Relaxed surfaces of Ca3SbN (Cmcm)

Miller indices refer to the conventional cell with roughly a = 3.9 Å, b = 13.0 Å, c = 9.6 Å. A slab's termination, or an adsorbate's site, needn't be the most stable one. Unless it was free, the lattice is the bulk crystal's, which may come from another functional.

A (130) slab (24 Ca, 8 N and 8 Sb atoms, net moment 3.6 μB), relaxed in r2SCAN:
40
Lattice="8.6229 0 0 0 9.7527 0 0 0 24.8959" pbc="T T F"
Sb 2.364 7.314 7.48
Ca 5.61 7.314 7.531
Ca 8.49 5.308 8.107
Ca 8.49 9.321 8.107
Ca 6.58 2.438 8.29
N 6.183 5.055 8.284
N 6.183 9.574 8.284
Ca 3.75 0.298 8.521
Ca 3.75 4.578 8.521
Sb 1.161 2.438 8.828
Ca 6.108 5.206 10.619
Ca 3.207 7.314 10.615
Ca 6.108 9.423 10.619
Sb 8.577 7.314 10.739
N 3.763 4.929 10.937
N 3.763 9.7 10.937
Ca 4.074 2.438 11.124
Ca 1.431 0.417 11.525
Ca 1.431 4.459 11.525
Sb 7.349 2.438 11.769
Sb 6.606 7.314 13.127
Ca 3.901 5.293 13.371
Ca 3.901 9.336 13.371
Ca 1.257 7.314 13.772
N 1.568 0.053 13.959
N 1.568 4.824 13.959
Sb 5.377 2.438 14.157
Ca 7.847 0.33 14.277
Ca 2.125 2.438 14.281
Ca 7.847 4.546 14.277
Sb 4.17 7.314 16.068
Ca 1.582 5.174 16.374
Ca 1.582 9.455 16.374
N 7.771 0.179 16.612
N 7.771 4.697 16.612
Ca 7.374 7.314 16.606
Ca 5.464 0.432 16.789
Ca 5.464 4.444 16.789
Sb 2.968 2.438 17.416
Ca 8.345 2.438 17.365

A (111) slab (48 Ca, 16 N and 16 Sb atoms, net moment 3.4 μB), relaxed in r2SCAN with the first 30 atoms held:
80
Lattice="10.4313 0 0 -1.3132 13.6422 0 0 0 28.4085" pbc="T T F"
Ca 2.266 3.245 12.013
Ca 1.61 10.066 12.013
N 7.805 1.755 12.531
Sb 4.869 5.139 12.538
Sb -0.347 5.193 12.524
N 7.148 8.576 12.531
Sb -1.003 12.014 12.524
Sb 4.212 11.96 12.538
Ca 2.912 0.265 13.048
Ca 2.256 7.087 13.048
Ca 10.085 1.475 13.498
Ca 9.428 8.297 13.498
Ca 7.471 3.746 13.924
Ca 6.815 10.567 13.924
N 1.933 2.194 14.204
N 1.276 9.015 14.204
Ca 6.825 0.642 14.485
Ca 6.169 7.463 14.485
Ca 4.212 2.913 14.91
Ca 3.556 9.734 14.91
Ca 0.953 4.123 15.36
Ca 0.296 10.944 15.36
N 6.492 2.633 15.878
Sb 3.556 6.017 15.885
Sb 8.771 6.071 15.871
N 5.835 9.454 15.878
Sb 2.899 12.838 15.885
Sb 8.115 12.892 15.871
Ca 1.599 1.143 16.395
Ca 0.943 7.964 16.395
Ca 7.1 7.897 7.875
Ca 7.415 1.586 8.003
Ca 9.273 5.566 8.05
Ca 8.283 12.492 8.093
Sb 6.392 4.739 8.295
Sb 5.849 10.622 8.668
Ca 2.945 9.47 8.78
Sb 1.41 4.169 8.879
Ca 4.13 2.549 8.97
Sb 0.551 11.325 8.994
N 9.243 0.783 9.222
N 8.759 7.466 9.301
N 5.955 1.113 9.522
Ca 1.14 0.789 9.826
Ca 3.763 6.082 9.827
Ca 3.144 13.116 9.862
Ca 0.528 7.237 10.124
Ca 8.455 9.606 10.509
Ca 8.828 2.868 10.567
N 2.812 8.151 10.68
Ca 6.545 13.481 10.873
N 3.197 1.359 10.965
Ca 7.533 6.501 11.105
Ca 5.064 9.06 11.379
Ca 5.619 2.05 11.519
Ca 8.021 9.16 16.889
Ca 8.576 2.15 17.03
Ca 6.107 4.708 17.303
N 0.012 9.851 17.443
Ca 5.782 11.371 17.535
N 0.397 3.059 17.729
Ca 4.812 8.341 17.842
Ca 5.185 1.604 17.899
Ca 2.681 3.972 18.285
Ca 9.183 11.736 18.547
Ca 9.877 5.128 18.582
Ca 2.069 10.42 18.582
N 7.685 10.097 18.886
N 4.882 3.743 19.108
N 4.397 10.426 19.187
Ca 9.511 8.66 19.438
Sb 1.345 13.526 19.414
Sb 1.799 7.04 19.53
Ca 0.264 1.74 19.629
Sb 7.792 0.587 19.741
Sb 7.248 6.47 20.114
Ca 4.044 12.36 20.315
Ca 4.367 5.644 20.358
Ca 6.225 9.623 20.406
Ca 6.541 3.312 20.533

A (131) slab (48 Ca, 16 N and 16 Sb atoms, net moment 3.9 μB), relaxed in r2SCAN with the first 34 atoms held:
80
Lattice="10.4313 0 0 -3.9395 16.7898 0 0 0 25.8985" pbc="T T F"
Ca 0.966 2.269 11.229
Ca -1.003 10.663 11.229
Ca 4.226 0.979 11.298
Ca 2.256 9.374 11.298
N 3.246 3.209 11.589
Sb -0.347 7.429 11.572
Sb 4.869 7.385 11.607
N 1.276 11.604 11.589
Sb -2.317 15.824 11.572
Sb 2.899 15.78 11.607
Ca 2.266 5.439 11.881
Ca 0.296 13.834 11.881
Ca 5.525 4.15 11.95
Ca 3.556 12.545 11.95
Ca 8.138 1.897 12.465
Ca 6.169 10.292 12.465
N 7.805 4.279 12.949
N 5.835 12.674 12.949
Ca 7.471 6.66 13.433
Ca 5.502 15.055 13.433
Ca -0.347 4.408 13.948
Ca -2.317 12.803 13.948
Ca 2.912 3.119 14.018
Ca 0.943 11.514 14.018
Sb 5.525 1.129 14.326
Sb 0.31 1.173 14.292
N 1.933 5.349 14.309
Sb 3.556 9.524 14.326
Sb -1.66 9.568 14.292
N -0.037 13.744 14.309
Ca 0.953 7.578 14.6
Ca -1.017 15.973 14.6
Ca 4.212 6.289 14.67
Ca 2.243 14.684 14.67
Ca -0.33 2.894 8.214
Ca -2.436 11.18 8.151
Ca 0.645 8.587 8.291
Ca 2.598 0.037 8.44
Ca 3.663 7.288 8.688
Ca 1.75 15.7 8.698
Ca 6.716 2.118 8.925
Sb 6.051 5.206 8.928
Ca 4.755 10.472 8.934
Sb 4.225 13.605 8.931
N 4.678 0.97 9.042
N 1.259 1.66 9.026
Sb 0.962 5.599 9.001
N 2.636 9.464 9.018
Sb -0.932 13.715 8.968
Ca 3.271 3.135 9.142
Ca 1.597 11.742 9.187
Ca 9.592 0.112 9.662
Ca 7.359 8.216 9.727
N 8.835 2.309 10.238
N 7.081 10.601 10.218
Ca 8.613 4.629 10.677
Ca 6.726 13.03 10.696
Ca 6.914 3.922 15.203
Ca 5.027 12.323 15.221
N 6.559 6.352 15.681
N 4.805 14.644 15.661
Ca 7.987 0.05 16.237
Ca 6.281 8.737 16.172
Ca 1.612 5.21 16.712
Ca -0.062 13.818 16.757
Sb 4.141 3.237 16.93
N 0.573 7.488 16.881
Sb 2.247 11.353 16.898
N 1.95 15.293 16.873
N -1.469 15.983 16.857
Sb 9.415 3.348 16.968
Ca 8.885 6.48 16.964
Sb 7.589 11.747 16.971
Ca 6.924 14.834 16.974
Ca 1.459 1.253 17.2
Ca -0.454 9.665 17.21
Ca 4.551 0.126 17.459
Ca 2.564 8.365 17.608
Ca 5.645 5.773 17.748
Ca 3.538 14.058 17.685
